Relaxed surfaces of BiSeCs4S7Dy2Pr (P3m1)

Miller indices refer to the conventional cell with roughly a = 4.2 Å, c = 32.6 Å. A slab's termination, or an adsorbate's site, needn't be the most stable one. Unless it was free, the lattice is the bulk crystal's, which may come from another functional.

A (0001) slab (2 Bi, 8 Cs, 4 Dy, 2 Pr, 14 S and 2 Se atoms), relaxed in r2SCAN with the first 24 atoms held:
32
Lattice="4.1664 0 0 0 7.2164 0 0 0 48.8692" pbc="T T F"
S 0 2.405 13.585
S 2.083 6.014 13.585
Cs 2.083 1.203 16.14
Cs 0 4.811 16.14
S 0 2.405 18.668
S 2.083 6.014 18.668
Pr 0 0 20.245
Pr 2.083 3.608 20.245
S 2.083 1.203 21.816
S 0 4.811 21.816
Cs 0 2.405 24.358
Cs 2.083 6.014 24.358
S 2.083 1.203 26.898
S 0 4.811 26.898
Dy 0 0 28.329
Dy 2.083 3.608 28.329
S 0 2.405 29.754
S 2.083 6.014 29.754
Cs 2.083 1.203 32.308
Cs 0 4.811 32.308
S 0 2.405 34.805
S 2.083 6.014 34.805
Bi 0 0 36.354
Bi 2.083 3.608 36.354
Cs 2.083 6.037 8.536
S 2.083 1.192 10.742
S 0 4.824 10.721
Dy 2.083 3.577 12.138
Dy 0 0.025 12.176
Se 0 4.841 38.049
Se 2.083 1.176 38.063
Cs 0 2.433 40.302

A (11-20) slab (5 Bi, 20 Cs, 10 Dy, 5 Pr, 35 S and 5 Se atoms), relaxed in r2SCAN:
80
Lattice="7.2164 0 0 0 32.4892 0 0 0 24.7128" pbc="T T F"
Cs 2.655 4.515 7.554
Cs 4.382 12.185 7.64
Cs 2.816 20.591 7.639
Cs 4.478 28.352 7.621
Se 4.76 1.738 8.099
S 2.245 14.848 8.093
S 4.947 17.905 8.095
S 2.221 25.784 8.242
S 2.317 30.956 8.162
S 4.991 6.953 8.255
S 2.162 9.621 8.252
S 5.046 23.125 8.257
Bi 0.183 32.387 8.348
Pr 7.205 16.379 8.389
Dy 7.18 8.294 8.71
Dy 0.02 24.465 8.711
Bi 3.751 0.147 10.031
S 6.081 30.917 10.022
Pr 3.597 16.378 10.096
Se 1.203 1.641 10.22
Cs 5.968 4.265 10.207
Dy 3.575 8.288 10.221
Cs 1.193 12.308 10.215
S 5.996 14.774 10.218
S 1.197 17.976 10.223
Cs 6.008 20.451 10.218
Dy 3.628 24.466 10.221
Cs 1.237 28.443 10.198
S 1.217 6.751 10.374
S 5.931 9.828 10.381
S 1.269 22.928 10.381
S 5.979 26.007 10.378
Se 4.792 1.637 12.356
Cs 2.452 4.257 12.356
S 4.789 6.88 12.356
Dy 7.181 8.288 12.356
S 2.357 9.689 12.356
Cs 4.693 12.339 12.356
S 2.403 14.887 12.356
Pr 7.205 16.376 12.356
S 4.79 17.861 12.356
Cs 2.506 20.421 12.356
S 4.847 23.062 12.356
Dy 0.019 24.469 12.356
S 2.42 25.873 12.356
Cs 4.777 28.585 12.356
S 2.319 30.922 12.356
Bi 0.205 32.384 12.356
S 1.217 6.751 14.339
S 5.931 9.828 14.332
S 1.269 22.928 14.332
S 5.979 26.007 14.335
Se 1.203 1.641 14.493
Cs 5.968 4.265 14.505
Dy 3.575 8.288 14.492
Cs 1.193 12.308 14.498
S 5.996 14.774 14.495
S 1.197 17.976 14.49
Cs 6.008 20.451 14.494
Dy 3.628 24.466 14.491
Cs 1.237 28.443 14.514
Pr 3.597 16.378 14.617
Bi 3.751 0.147 14.682
S 6.081 30.917 14.691
Dy 7.18 8.294 16.003
Dy 0.02 24.465 16.002
Pr 7.205 16.379 16.324
Bi 0.183 32.387 16.365
S 4.991 6.953 16.457
S 2.162 9.621 16.461
S 5.046 23.125 16.456
S 2.221 25.784 16.471
Se 4.76 1.738 16.614
S 2.245 14.848 16.62
S 4.947 17.905 16.618
S 2.317 30.956 16.551
Cs 4.382 12.185 17.073
Cs 2.816 20.591 17.074
Cs 4.478 28.352 17.092
Cs 2.655 4.515 17.159

A (0001) slab (1 Bi, 4 Cs, 2 Dy, 1 Pr, 7 S and 1 Se atoms), relaxed in r2SCAN with the first 10 atoms held:
16
Lattice="4.1664 0 0 -2.0832 3.6082 0 0 0 46.2412" pbc="T T F"
S 0 2.405 13.585
Cs 2.083 1.203 16.14
S 0 2.405 18.668
Pr 0 0 20.245
S 2.083 1.203 21.816
Cs 0 2.405 24.358
S 2.083 1.203 26.898
Dy 0 0 28.329
S 0 2.405 29.754
Cs 2.083 1.203 32.308
Cs 0 2.405 8.326
S 2.083 1.203 10.709
Dy 0 0 12.189
S 0 2.405 34.776
Bi 0 0 36.4
Se 2.083 1.203 37.983

A (10-10) slab (3 Bi, 12 Cs, 6 Dy, 3 Pr, 21 S and 3 Se atoms), relaxed in r2SCAN with the first 16 atoms held:
48
Lattice="4.1664 0 0 0 32.4892 0 0 0 28.4074" pbc="T T F"
Se 2.083 1.697 13.001
S 2.083 6.863 13.001
Cs 2.083 12.275 13.001
S 2.083 17.951 13.001
S 2.083 23.032 13.001
Cs 2.083 28.443 13.001
Bi 0 -0.001 14.204
Dy 0 8.295 14.204
Pr 0 16.38 14.204
Dy 0 24.464 14.204
Cs 2.083 4.325 15.406
S 2.083 9.72 15.406
S 2.083 14.803 15.406
Cs 2.083 20.493 15.406
S 2.083 25.889 15.406
S 2.083 30.94 15.406
Cs 2.083 4.525 8.052
Cs 2.083 20.615 8.062
S 0 18.059 9.33
Se 0 1.849 9.362
S 0 6.954 9.497
S 0 23.106 9.502
Bi 2.083 0.274 10.642
Pr 2.083 16.615 10.599
Dy 2.083 8.191 10.778
Dy 2.083 24.347 10.77
S 0 14.948 11.702
Cs 0 4.34 11.805
S 0 9.715 11.839
Cs 0 20.495 11.8
S 0 25.878 11.845
S 0 31.086 11.803
Cs 0 28.394 16.536
Se 0 1.599 16.642
S 0 6.879 16.56
Cs 0 12.265 16.609
S 0 23.034 16.56
S 0 17.804 16.708
Dy 2.083 8.409 17.641
Dy 2.083 24.562 17.63
Bi 2.083 32.222 17.727
Pr 2.083 16.141 17.808
S 0 9.648 18.905
S 0 25.797 18.895
S 0 30.74 18.899
S 0 14.693 19.078
Cs 2.083 12.147 20.348
Cs 2.083 28.277 20.278

A (01-11) slab (3 Bi, 12 Cs, 6 Dy, 3 Pr, 21 S and 3 Se atoms), relaxed in r2SCAN with the first 22 atoms held:
48
Lattice="4.1664 0 0 -2.0832 32.6889 0 0 0 29.557" pbc="T T F"
Cs 0 29.331 12.41
S 2.083 15.642 12.72
S 0 23.954 13.007
Bi 0 0.796 13.159
S 2.083 10.59 13.281
S 0 18.903 13.568
Cs 2.083 5.228 13.877
Dy 2.083 25.509 14.045
Cs 0 13.262 14.195
S 0 32.078 14.525
S 0 7.884 14.792
Pr 2.083 17.475 14.937
S 0 27.058 15.083
Se 0 2.749 15.362
Cs 0 21.696 15.678
Dy 2.083 9.439 15.829
Cs 2.083 29.73 15.996
S 0 16.04 16.306
S 2.083 24.352 16.593
Bi 2.083 1.194 16.745
S 0 10.988 16.868
S 2.083 19.301 17.154
Se 0 1.909 8.202
Cs 0 20.953 8.398
S 2.083 23.58 9.535
Bi 2.083 0.701 9.611
Cs 0 4.997 9.847
S 2.083 18.495 9.987
Dy 0 24.988 10.637
S 2.083 31.784 11.2
S 2.083 7.581 11.314
Pr 0 17.218 11.386
S 2.083 26.614 11.534
Se 2.083 2.452 11.741
Cs 2.083 21.286 12.1
Dy 0 8.931 12.396
Dy 0 26.01 17.449
Cs 0 5.705 17.642
Cs 2.083 13.699 17.747
S 2.083 32.526 18.083
S 2.083 8.283 18.398
Pr 0 17.748 18.464
S 2.083 27.405 18.568
Dy 0 9.997 19.247
Cs 0 30.082 19.59
S 2.083 16.454 19.895
S 2.083 11.357 20.347
Cs 0 14.096 21.433
